Relaxed structures: R-3m Bi4Te3(10-14) on F-43m CdSe(111)A

2 cells of Bi4Te3(10-14) on 8 of CdSe(111)A, with [1-210] along [10-1]; the film is strained by −1.0% and −3.0% in the plane and +0.8% along its normal. The learned potential PET-MAD placed the film on the substrate, for up to three pairs of terminations. DFT then relaxed up to 6 Å on each side of the interface, with the rest of the substrate held and the rest of the film rigid, and the same atoms of each slab alone.

The strained slab of R-3m Bi4Te3(10-14) alone (56 Bi and 42 Te atoms), relaxed in r2SCAN+rVV10:
98
Lattice="8.6421 0 0 0 14.9686 0 0 0 38.4" pbc="T T F"
Te 8.362 10.753 6.817
Bi 1.257 8.219 6.881
Bi 6.83 8.213 6.882
Te 4.041 10.952 7.114
Bi 1.964 12.878 7.895
Bi 6.116 12.881 7.897
Te 4.043 0.206 8.19
Te 8.364 0.367 8.283
Bi 1.869 2.641 8.921
Bi 6.215 2.636 8.921
Te 4.044 4.738 9.447
Te 8.364 4.707 9.393
Bi 1.814 7.616 9.799
Bi 6.276 7.617 9.8
Bi 4.045 9.603 10.371
Bi 8.367 9.674 10.494
Te 1.903 12.345 10.807
Te 6.184 12.345 10.809
Bi 8.365 14.472 11.277
Bi 4.043 14.49 11.361
Te 1.878 1.837 11.857
Te 6.211 1.837 11.858
Bi 4.046 4.202 12.474
Bi 8.367 4.202 12.474
Te 1.886 6.269 13.144
Te 6.207 6.269 13.144
Bi 4.046 9.045 13.426
Bi 8.367 9.045 13.426
Bi 1.885 11.047 14.115
Bi 6.206 11.047 14.115
Te 4.045 13.819 14.398
Te 8.367 13.819 14.398
Bi 1.888 0.917 15.058
Bi 6.209 0.917 15.058
Te 4.046 3.208 15.6
Te 8.367 3.208 15.6
Bi 1.885 5.5 16.13
Bi 6.206 5.5 16.13
Te 4.046 7.567 16.799
Te 8.367 7.567 16.799
Bi 1.885 10.343 17.082
Bi 6.207 10.343 17.082
Bi 4.046 12.345 17.771
Bi 8.367 12.345 17.771
Te 1.885 0.149 18.054
Te 6.206 0.149 18.054
Bi 4.049 2.215 18.714
Bi 8.37 2.215 18.714
Te 1.885 4.506 19.256
Te 6.206 4.506 19.256
Bi 4.046 6.798 19.786
Bi 8.367 6.798 19.786
Te 1.886 8.865 20.455
Te 6.207 8.865 20.455
Bi 4.046 11.641 20.738
Bi 8.367 11.641 20.738
Bi 1.885 13.643 21.427
Bi 6.206 13.643 21.427
Te 4.045 1.447 21.71
Te 8.367 1.447 21.71
Bi 1.888 3.513 22.37
Bi 6.209 3.513 22.37
Te 4.046 5.804 22.912
Te 8.367 5.804 22.912
Bi 1.885 8.096 23.442
Bi 6.206 8.096 23.442
Te 4.046 10.163 24.111
Te 8.367 10.163 24.111
Bi 1.885 12.939 24.393
Bi 6.207 12.939 24.393
Bi 4.046 14.941 25.083
Bi 8.367 14.941 25.083
Te 1.885 2.745 25.366
Te 6.206 2.745 25.366
Bi 4.049 4.811 26.026
Bi 8.37 4.811 26.026
Te 1.886 7.169 26.602
Te 6.207 7.169 26.602
Bi 4.041 9.5 27.13
Bi 8.362 9.5 27.13
Te 1.882 11.647 27.66
Te 6.203 11.647 27.66
Bi 4.039 14.343 28.032
Bi 8.36 14.343 28.032
Bi 1.88 1.386 28.757
Bi 6.201 1.386 28.757
Te 4.036 4.306 29.104
Te 8.357 4.306 29.104
Bi 1.866 6.372 29.591
Bi 6.187 6.372 29.591
Te 4.041 8.847 30.313
Te 8.362 8.847 30.313
Bi 1.871 11.037 30.54
Bi 6.192 11.037 30.54
Bi 1.866 0.421 31.615
Bi 6.187 0.421 31.615
Te 4.032 13.293 31.646
Te 8.354 13.293 31.646

The interface (56 Bi, 56 Cd, 56 Se and 42 Te atoms), relaxed in r2SCAN+rVV10:
210
Lattice="8.6421 0 0 0 14.9686 0 0 0 64" pbc="T T F"
Se 4.333 2.441 7.132
Se 2.122 6.269 7.136
Se 6.547 6.274 7.136
Se 0.011 9.925 7.132
Se 2.226 13.759 7.136
Se 6.443 13.754 7.136
Cd 4.337 0.007 8.204
Cd 2.609 3.998 8.23
Cd 6.061 3.998 8.223
Cd 4.332 6.992 8.224
Cd 0.016 7.491 8.204
Cd 1.74 11.482 8.223
Cd 6.93 11.482 8.23
Cd 0.011 14.476 8.224
Se 0.007 0.017 10.815
Se 2.156 3.742 10.819
Se 6.495 3.741 10.817
Se 4.328 7.502 10.815
Se 2.174 11.225 10.817
Se 6.477 11.226 10.819
Se 4.327 0.004 10.861
Se 0.006 7.488 10.861
Cd 2.181 1.246 11.707
Cd 6.474 1.244 11.706
Cd 0.003 5.009 11.707
Cd 4.327 4.996 11.721
Cd 2.153 8.728 11.706
Cd 6.502 8.73 11.707
Cd 0.006 12.48 11.721
Cd 4.324 12.493 11.707
Se 2.16 1.247 14.357
Se 6.482 1.247 14.357
Se 0 4.989 14.357
Se 4.321 4.989 14.357
Se 2.16 8.732 14.357
Se 6.482 8.732 14.357
Se 0 12.474 14.357
Se 4.321 12.474 14.357
Cd 0 2.495 15.239
Cd 4.321 2.495 15.239
Cd 2.16 6.237 15.239
Cd 6.482 6.237 15.239
Cd 0 9.979 15.239
Cd 4.321 9.979 15.239
Cd 2.16 13.721 15.239
Cd 6.482 13.721 15.239
Se 0 2.495 17.885
Se 4.321 2.495 17.885
Se 2.16 6.237 17.885
Se 6.482 6.237 17.885
Se 0 9.979 17.885
Se 4.321 9.979 17.885
Se 2.16 13.721 17.885
Se 6.482 13.721 17.885
Cd 0 0 18.767
Cd 4.321 0 18.767
Cd 2.16 3.742 18.767
Cd 6.482 3.742 18.767
Cd 0 7.484 18.767
Cd 4.321 7.484 18.767
Cd 2.16 11.226 18.767
Cd 6.482 11.226 18.767
Se 0 0 21.413
Se 4.321 0 21.413
Se 2.16 3.742 21.413
Se 6.482 3.742 21.413
Se 0 7.484 21.413
Se 4.321 7.484 21.413
Se 2.16 11.226 21.413
Se 6.482 11.226 21.413
Cd 2.16 1.247 22.295
Cd 6.482 1.247 22.295
Cd 0 4.989 22.295
Cd 4.321 4.989 22.295
Cd 2.16 8.732 22.295
Cd 6.482 8.732 22.295
Cd 0 12.474 22.295
Cd 4.321 12.474 22.295
Se 2.16 1.247 24.941
Se 6.482 1.247 24.941
Se 0 4.989 24.941
Se 4.321 4.989 24.941
Se 2.16 8.732 24.941
Se 6.482 8.732 24.941
Se 0 12.474 24.941
Se 4.321 12.474 24.941
Cd 4.324 2.48 25.706
Cd 2.153 6.238 25.742
Cd 6.486 6.232 25.767
Cd 0.018 10.008 25.814
Cd 8.636 2.486 25.939
Cd 4.307 9.997 25.859
Cd 2.165 13.712 25.877
Cd 6.475 13.724 25.854
Se 4.22 2.031 28.26
Se 2.073 6.129 28.383
Se 6.446 6.138 28.433
Se 3.992 10.03 28.495
Se 0.048 10.08 28.488
Se 2.246 13.561 28.508
Se 6.722 13.657 28.475
Cd 8.59 7.551 28.607
Se 8.52 2.592 28.676
Cd 4.262 7.492 28.78
Cd 6.32 11.092 29.106
Cd 2.29 3.538 29.326
Cd 0.247 0.051 29.447
Cd 6.071 3.552 29.372
Cd 4.491 14.648 29.515
Cd 1.823 11.383 30.166
Se 4.139 4.569 30.907
Se 6.174 10.948 31.73
Te 1.731 0.488 32.037
Bi 3.907 12.507 32.005
Te 5.994 0.41 32.103
Bi 8.341 12.636 32.053
Bi 3.972 2.565 32.91
Bi 8.192 2.304 33.007
Te 1.673 4.694 33.572
Te 6.135 4.728 33.699
Bi 3.907 6.917 34.156
Bi 8.247 7.021 34.258
Te 1.773 9.083 34.72
Te 6.041 9.051 34.755
Bi 3.89 11.913 34.999
Bi 8.288 11.923 35.002
Bi 6.071 13.914 35.653
Bi 1.77 13.954 35.679
Te 8.214 1.659 35.93
Te 3.928 1.716 36.022
Bi 1.762 3.739 36.522
Bi 6.061 3.77 36.579
Te 3.894 6.134 37.07
Te 8.247 6.165 37.146
Bi 1.749 8.493 37.724
Bi 6.07 8.493 37.724
Te 3.91 10.561 38.394
Te 8.232 10.561 38.394
Bi 1.75 13.337 38.676
Bi 6.071 13.337 38.676
Bi 3.91 0.37 39.365
Bi 8.231 0.37 39.365
Te 1.749 3.143 39.648
Te 6.07 3.143 39.648
Bi 3.913 5.209 40.308
Bi 8.234 5.209 40.308
Te 1.749 7.5 40.85
Te 6.07 7.5 40.85
Bi 3.91 9.791 41.38
Bi 8.231 9.791 41.38
Te 1.75 11.858 42.05
Te 6.071 11.858 42.05
Bi 3.91 14.635 42.332
Bi 8.231 14.635 42.332
Bi 1.75 1.668 43.021
Bi 6.071 1.668 43.021
Te 3.91 4.441 43.304
Te 8.231 4.441 43.304
Bi 1.752 6.506 43.964
Bi 6.073 6.506 43.964
Te 3.91 8.798 44.506
Te 8.231 8.798 44.506
Bi 1.749 11.089 45.036
Bi 6.07 11.089 45.036
Te 3.91 13.156 45.705
Te 8.232 13.156 45.705
Bi 1.75 0.964 45.988
Bi 6.071 0.964 45.988
Bi 3.91 2.966 46.677
Bi 8.231 2.966 46.677
Te 1.749 5.739 46.96
Te 6.07 5.739 46.96
Bi 3.913 7.804 47.62
Bi 8.234 7.804 47.62
Te 1.749 10.096 48.161
Te 6.07 10.096 48.161
Bi 3.91 12.387 48.692
Bi 8.231 12.387 48.692
Te 1.75 14.455 49.361
Te 6.071 14.455 49.361
Bi 3.91 2.262 49.644
Bi 8.231 2.262 49.644
Bi 1.75 4.264 50.333
Bi 6.071 4.264 50.333
Te 3.91 7.036 50.616
Te 8.231 7.036 50.616
Bi 1.752 9.102 51.276
Bi 6.073 9.102 51.276
Te 3.911 11.461 51.852
Te 8.232 11.461 51.852
Bi 1.745 13.792 52.38
Bi 6.066 13.792 52.38
Te 3.907 0.971 52.91
Te 8.228 0.971 52.91
Bi 1.743 3.667 53.282
Bi 6.064 3.667 53.282
Bi 3.904 5.678 54.007
Bi 8.225 5.678 54.007
Te 1.74 8.597 54.354
Te 6.061 8.597 54.354
Bi 3.891 10.664 54.841
Bi 8.212 10.664 54.841
Te 1.745 13.139 55.563
Te 6.066 13.139 55.563
Bi 3.896 0.36 55.79
Bi 8.217 0.36 55.79
Te 1.736 2.616 56.897
Te 6.057 2.616 56.897
Bi 3.89 4.713 56.865
Bi 8.211 4.713 56.865
